Relaxed surfaces of GdBi15Te16Se16 (P1)

Miller indices refer to the conventional cell with roughly a = 10.1 Å, b = 10.8 Å, c = 16.0 Å, alpha = 68.9°, beta = 87.3°, gamma = 68.8°. A slab's termination, or an adsorbate's site, needn't be the most stable one. Unless it was free, the lattice is the bulk crystal's, which may come from another functional.

A (1-10) slab (30 Bi, 2 Gd, 32 Se and 32 Te atoms, net moment 14 μB), relaxed in r2SCAN+rVV10 with the first 48 atoms held:
96
Lattice="16.0003 0 0 -4.3361 16.7657 0 0 0 24.2854" pbc="T T F"
Se 5.929 0.775 10.447
Se 13.912 0.765 10.434
Te 10.107 1.807 10.406
Se 4.855 4.958 10.444
Te 9.013 6.031 10.445
Te 7.884 10.241 10.407
Se 2.626 13.358 10.415
Te -1.192 14.453 10.397
Te 2.084 1.793 10.478
Se 12.861 4.981 10.547
Te 0.98 6.016 10.456
Se 3.744 9.14 10.454
Se 11.788 9.171 10.514
Te -0.095 10.188 10.51
Se 10.652 13.325 10.461
Te 6.834 14.393 10.452
Bi 4.053 15.885 10.546
Bi -0.663 3.317 10.587
Bi 7.365 3.314 10.57
Bi 6.233 7.52 10.567
Bi -2.825 11.748 10.588
Bi 5.114 11.716 10.567
Bi -3.985 15.878 10.589
Gd -1.857 7.514 10.958
Bi 3.045 4.977 13.328
Bi 4.051 0.803 13.385
Bi 12.245 0.771 13.444
Bi 10.975 4.95 13.383
Te 0.158 6.579 13.414
Bi 1.943 9.254 13.374
Bi 9.879 9.266 13.366
Bi 0.841 13.421 13.377
Te 1.294 2.293 13.543
Te 9.341 2.283 13.471
Se 5.454 3.394 13.483
Se 13.515 3.383 13.523
Te 8.245 6.514 13.512
Se 4.385 7.552 13.474
Se 12.383 7.57 13.476
Te -0.859 10.702 13.53
Te 7.152 10.759 13.481
Se 3.322 11.787 13.485
Se 11.331 11.783 13.521
Bi 8.917 13.53 13.482
Te -1.967 14.893 13.494
Te 6.085 14.916 13.51
Se 2.226 15.954 13.489
Se 10.303 15.979 13.67
Bi 5.794 0.831 7.814
Bi 13.773 0.835 7.804
Bi 4.679 5.012 7.817
Bi 3.594 9.186 7.821
Bi 2.501 13.362 7.787
Bi 10.517 13.354 7.823
Te -0.261 14.878 7.844
Te 3.01 2.28 7.922
Te 11.035 2.32 7.869
Se -0.739 3.37 7.905
Se 7.237 3.375 7.878
Bi 12.8 5.137 7.913
Te 1.904 6.477 7.889
Te 9.964 6.487 7.898
Se 6.138 7.554 7.876
Bi 11.764 9.143 7.876
Te 0.818 10.628 7.932
Te 8.884 10.642 7.869
Se -2.897 11.749 7.905
Se 5.034 11.748 7.876
Te 7.771 14.851 7.892
Se -4.032 15.935 7.905
Se 3.968 15.916 7.86
Se -1.816 7.584 8.059
Te 8.355 1.913 16.034
Se 3.052 5.01 16.031
Te -0.715 6.133 16.016
Te 6.226 10.264 16.039
Se 4.16 0.79 16.076
Bi 5.591 3.37 16.123
Se 11.083 4.99 16.078
Te 7.295 6.073 16.071
Bi 4.523 7.541 16.11
Bi 12.497 7.541 16.126
Se 2.009 9.192 16.068
Se 10.021 9.18 16.056
Te -1.758 10.233 16.103
Bi 11.541 11.747 16.15
Bi 3.473 11.751 16.125
Se 0.929 13.376 16.064
Te -2.878 14.478 16.106
Te 5.142 14.473 16.073
Bi 2.361 15.938 16.126
Se 12.23 0.8 16.179
Te 0.394 1.906 16.163
Bi 13.693 3.437 16.152
Se 8.957 13.43 16.204
Gd 10.246 15.95 16.28

A (1-10) slab (30 Bi, 2 Gd, 32 Se and 32 Te atoms, net moment 14 μB), relaxed in r2SCAN+rVV10 with the first 48 atoms held:
96
Lattice="16.0003 0 0 -4.3361 16.7657 0 0 0 29.5547" pbc="T T F"
Bi 3.045 4.977 13.328
Bi 4.051 0.803 13.385
Bi 12.245 0.771 13.444
Bi 10.975 4.95 13.383
Te 0.158 6.579 13.414
Bi 1.943 9.254 13.374
Bi 9.879 9.266 13.366
Bi 0.841 13.421 13.377
Te 1.294 2.293 13.543
Te 9.341 2.283 13.471
Se 5.454 3.394 13.483
Se 13.515 3.383 13.523
Te 8.245 6.514 13.512
Se 4.385 7.552 13.474
Se 12.383 7.57 13.476
Te -0.859 10.702 13.53
Te 7.152 10.759 13.481
Se 3.322 11.787 13.485
Se 11.331 11.783 13.521
Bi 8.917 13.53 13.482
Te -1.967 14.893 13.494
Te 6.085 14.916 13.51
Se 2.226 15.954 13.489
Se 10.303 15.979 13.67
Te 8.297 1.842 16.045
Te -0.779 6.054 16.035
Te 6.184 10.174 16.044
Se 4.157 0.741 16.091
Te 0.318 1.789 16.148
Se 11.065 4.926 16.098
Se 3.04 4.959 16.052
Te 7.247 5.994 16.089
Se 2.006 9.142 16.085
Se 9.989 9.131 16.071
Te -1.839 10.16 16.116
Se 0.932 13.325 16.082
Te -2.943 14.383 16.094
Te 5.09 14.398 16.083
Se 12.202 0.772 16.152
Bi 5.527 3.317 16.205
Bi 13.588 3.349 16.226
Bi 4.467 7.486 16.184
Bi 12.429 7.479 16.227
Bi 3.442 11.681 16.207
Bi 11.415 11.684 16.224
Se 8.938 13.348 16.185
Bi 2.31 15.887 16.205
Gd 10.221 15.881 16.595
Te 11.096 2.473 7.805
Te 10.119 6.679 7.839
Se 6.205 7.667 7.821
Te 8.967 10.763 7.753
Te 7.839 14.952 7.846
Se 4.073 16.051 7.84
Bi 13.699 1.033 7.936
Bi 6.009 1.155 7.894
Te 3.109 2.406 7.94
Se -0.679 3.466 7.912
Se 7.372 3.496 7.87
Bi 4.677 5.136 7.918
Te 1.971 6.6 7.907
Bi 3.602 9.215 7.91
Bi 11.999 9.248 7.934
Te 0.914 10.748 7.934
Se 5.11 11.948 7.872
Bi 2.805 13.367 7.888
Se -2.805 11.928 7.961
Bi 10.486 13.301 7.952
Bi 12.979 5.244 8.064
Se -1.668 7.731 8.101
Te 7.997 10.417 10.314
Te 2.126 1.636 10.407
Te 10.268 1.953 10.372
Te 9.142 6.193 10.362
Te 6.943 14.527 10.412
Se 14.067 0.731 10.492
Se 6.05 0.954 10.528
Se 4.975 5.096 10.545
Te 1.05 6.056 10.472
Bi 6.351 7.671 10.5
Se 3.846 9.275 10.537
Te -0.01 10.359 10.513
Se 2.705 13.525 10.518
Se 10.778 13.578 10.525
Bi 4.216 16.055 10.517
Bi -0.484 3.156 10.612
Bi 7.537 3.496 10.63
Se 11.868 9.389 10.607
Bi 5.266 11.871 10.624
Se 12.981 5.131 10.692
Bi -2.956 11.94 10.653
Gd -1.72 7.67 11.015
Te -3.534 15.828 18.791
Se 8.302 15.656 18.86
Bi 8.865 15.311 21.273
Te 11.632 15.478 21.38

A (012) slab (30 Bi, 2 Gd, 32 Se and 32 Te atoms, net moment 14 μB), relaxed in r2SCAN+rVV10 with the first 39 atoms held:
96
Lattice="10.1242 0 0 -2.8541 20.5131 0 0 0 30.0701" pbc="T T F"
Bi 7.597 17.83 12.227
Bi 0.738 1.321 12.406
Bi 4.345 11.411 12.416
Te 6.407 5.144 13.133
Se 2.474 9.422 13.122
Se 6.026 19.857 13.123
Te 1.786 5.535 13.239
Te 0.03 15.325 13.188
Te 5.318 15.849 13.246
Se 5.844 1.05 13.335
Se -0.645 11.329 13.327
Bi 7.505 9.296 14.061
Bi 1.011 19.556 14.093
Bi 4.239 3.043 14.24
Bi 7.857 13.326 14.182
Se 5.914 11.299 14.947
Se 2.255 1.07 14.951
Te -0.043 6.816 14.972
Te 3.563 17.112 15.043
Se 9.338 2.831 15.12
Te 5.261 7.309 15.067
Se 2.903 13.06 15.133
Te -1.246 17.552 15.098
Bi 0.913 11.07 15.82
Bi 7.374 0.827 15.869
Bi 1.367 15.113 16.032
Bi 7.806 4.855 16.111
Se 5.806 2.85 16.765
Te 3.43 8.583 16.798
Se -0.697 13.096 16.759
Te 7.056 18.794 16.834
Te 8.821 9.041 16.904
Te 2.282 19.334 16.948
Se 2.78 4.542 16.962
Se 6.425 14.719 16.975
Bi 0.763 2.549 17.656
Bi 4.385 12.748 17.697
Bi 1.218 6.575 17.836
Bi 4.92 16.725 17.997
Se 9.006 6.196 7.922
Se 2.494 16.439 7.893
Te 5.737 0.211 8.029
Te -0.801 10.508 8.154
Bi 0.54 14.482 8.743
Te 4.327 2.46 8.831
Bi 6.979 4.256 8.761
Te 7.897 12.772 8.862
Bi 0.946 18.313 9.112
Bi 7.526 8.122 9.157
Se 5.313 6.194 9.45
Se -1.107 16.396 9.452
Te 9.567 1.599 9.566
Se 2.381 7.823 9.641
Te 3.118 11.765 9.57
Se 5.985 18.163 9.617
Bi 0.508 5.843 10.38
Bi 4.134 16.146 10.384
Bi 4.557 20.245 10.607
Bi 1.03 9.918 10.748
Te 2.991 3.337 11.322
Te 8.248 3.595 11.317
Te 6.586 13.537 11.309
Te 1.82 13.826 11.324
Se 8.983 7.717 11.432
Se 2.447 18.012 11.385
Se 5.971 9.456 11.508
Se -0.529 19.834 11.517
Gd 4.153 7.274 12.007
Se 9.303 4.573 18.562
Se 2.845 14.777 18.607
Te 3.239 0.233 18.696
Se 6.273 6.334 18.708
Te 2.223 10.715 18.706
Se -0.178 16.5 18.683
Te 8.782 0.456 18.777
Te 6.9 10.515 18.793
Gd 8.111 14.21 19.272
Bi 4.106 4.161 19.582
Bi 4.586 8.226 19.703
Bi -1.908 18.352 19.732
Te 6.544 1.857 20.146
Te 0.049 12.058 20.374
Se 6.454 16.349 20.404
Te 1.911 2.326 20.533
Se 2.66 6.308 20.467
Te 5.702 12.542 20.502
Se 3.357 18.287 20.622
Se -0.339 7.996 20.706
Bi 7.742 6.024 20.983
Bi 1.324 16.326 20.983
Bi 1.674 20.184 21.282
Bi 8.076 9.837 21.419
Te -0.611 14.071 22.149
Te 5.891 3.638 22.19
Se 6.137 7.866 22.199
Se -0.273 18.163 22.171

A (10-1) slab (30 Bi, 2 Gd, 32 Se and 32 Te atoms, net moment 14 μB), relaxed in r2SCAN+rVV10 with the first 40 atoms held:
96
Lattice="10.8248 0 0 -1.321 16.7753 0 0 0 31.7395" pbc="T T F"
Te 2.206 7.603 12.636
Te 1.615 15.98 12.609
Te 8.095 7.379 12.871
Te 7.449 15.78 12.861
Bi 5.239 13.597 13.421
Se 3.745 3.203 13.615
Se 3.119 11.528 13.599
Gd 5.648 5.408 13.69
Se -0.005 4.583 13.932
Se -0.658 12.912 13.937
Bi 8.614 2.583 14.063
Bi 8.151 10.853 14.103
Te 5.821 8.575 14.644
Te 6.502 0.323 14.679
Te 1.558 0.05 14.91
Te 0.923 8.511 14.975
Bi 9.518 6.36 15.505
Bi 8.835 14.692 15.513
Se 7.355 4.316 15.721
Se 6.744 12.569 15.683
Se 3.655 5.633 16.019
Se 2.991 14.038 16.02
Bi 1.494 3.521 16.188
Bi 0.887 11.929 16.248
Te 10.117 1.392 16.731
Te 9.479 9.803 16.833
Te 5.202 1.211 17.002
Te 4.523 9.537 16.969
Bi 2.309 7.41 17.634
Bi 1.659 15.821 17.579
Se 0.229 5.322 17.771
Se -0.436 13.723 17.787
Se 7.277 6.8 18.1
Se 6.611 15.144 18.078
Bi 4.505 13.055 18.276
Bi 5.218 4.65 18.353
Te 2.952 2.522 18.86
Te 2.289 10.865 18.875
Te 8.883 2.297 19.078
Te 8.158 10.725 19.156
Se -0.571 9.565 7.635
Se 0.026 1.225 7.72
Bi 7.38 15.718 8.148
Bi 7.984 7.302 8.154
Te 5.226 13.658 8.47
Te 5.852 5.289 8.585
Te 0.77 5.287 8.697
Te 0.201 13.75 8.695
Bi 8.765 11.132 9.229
Se 7.37 0.803 9.429
Bi 9.353 2.734 9.379
Se 6.719 9.257 9.356
Se 3.618 2.432 9.704
Se 2.983 10.788 9.688
Bi 1.579 0.33 9.918
Bi 0.921 8.716 9.857
Te 9.654 6.393 10.425
Te 9.006 14.713 10.422
Te 3.95 14.646 10.694
Te 4.534 6.301 10.792
Bi 2.264 4.222 11.243
Bi 1.68 12.626 11.234
Se -0.541 10.449 11.412
Se 0.119 2.027 11.517
Se 7.142 3.607 11.9
Se 6.59 11.806 11.864
Bi 5.154 1.551 12.004
Bi 4.43 9.803 11.978
Bi 6.629 0.135 19.672
Bi 5.9 8.525 19.656
Se 3.846 6.443 19.879
Se 3.188 14.851 19.851
Se 0.182 7.922 20.238
Se -0.514 16.215 20.307
Bi 8.042 14.071 20.433
Bi 8.785 5.867 20.492
Te 6.561 3.654 21.013
Te 5.791 12.033 21.014
Te 1.386 3.568 21.293
Te 0.78 12.037 21.29
Bi 10.149 1.178 21.821
Gd 9.473 9.609 21.861
Se 7.401 7.63 22.02
Se 6.754 15.909 21.986
Se 4.343 0.698 22.346
Se 3.664 9.09 22.359
Bi 1.564 7.248 22.486
Bi 1.048 15.597 22.481
Te 9.387 12.621 22.94
Te 10.238 4.63 23.021
Te 5.21 4.604 23.212
Te 4.589 13.022 23.278
Bi 3.029 2.627 23.57
Bi 2.391 11.03 23.572
Se 0.824 0.318 24.073
Se 0.115 8.815 24.094
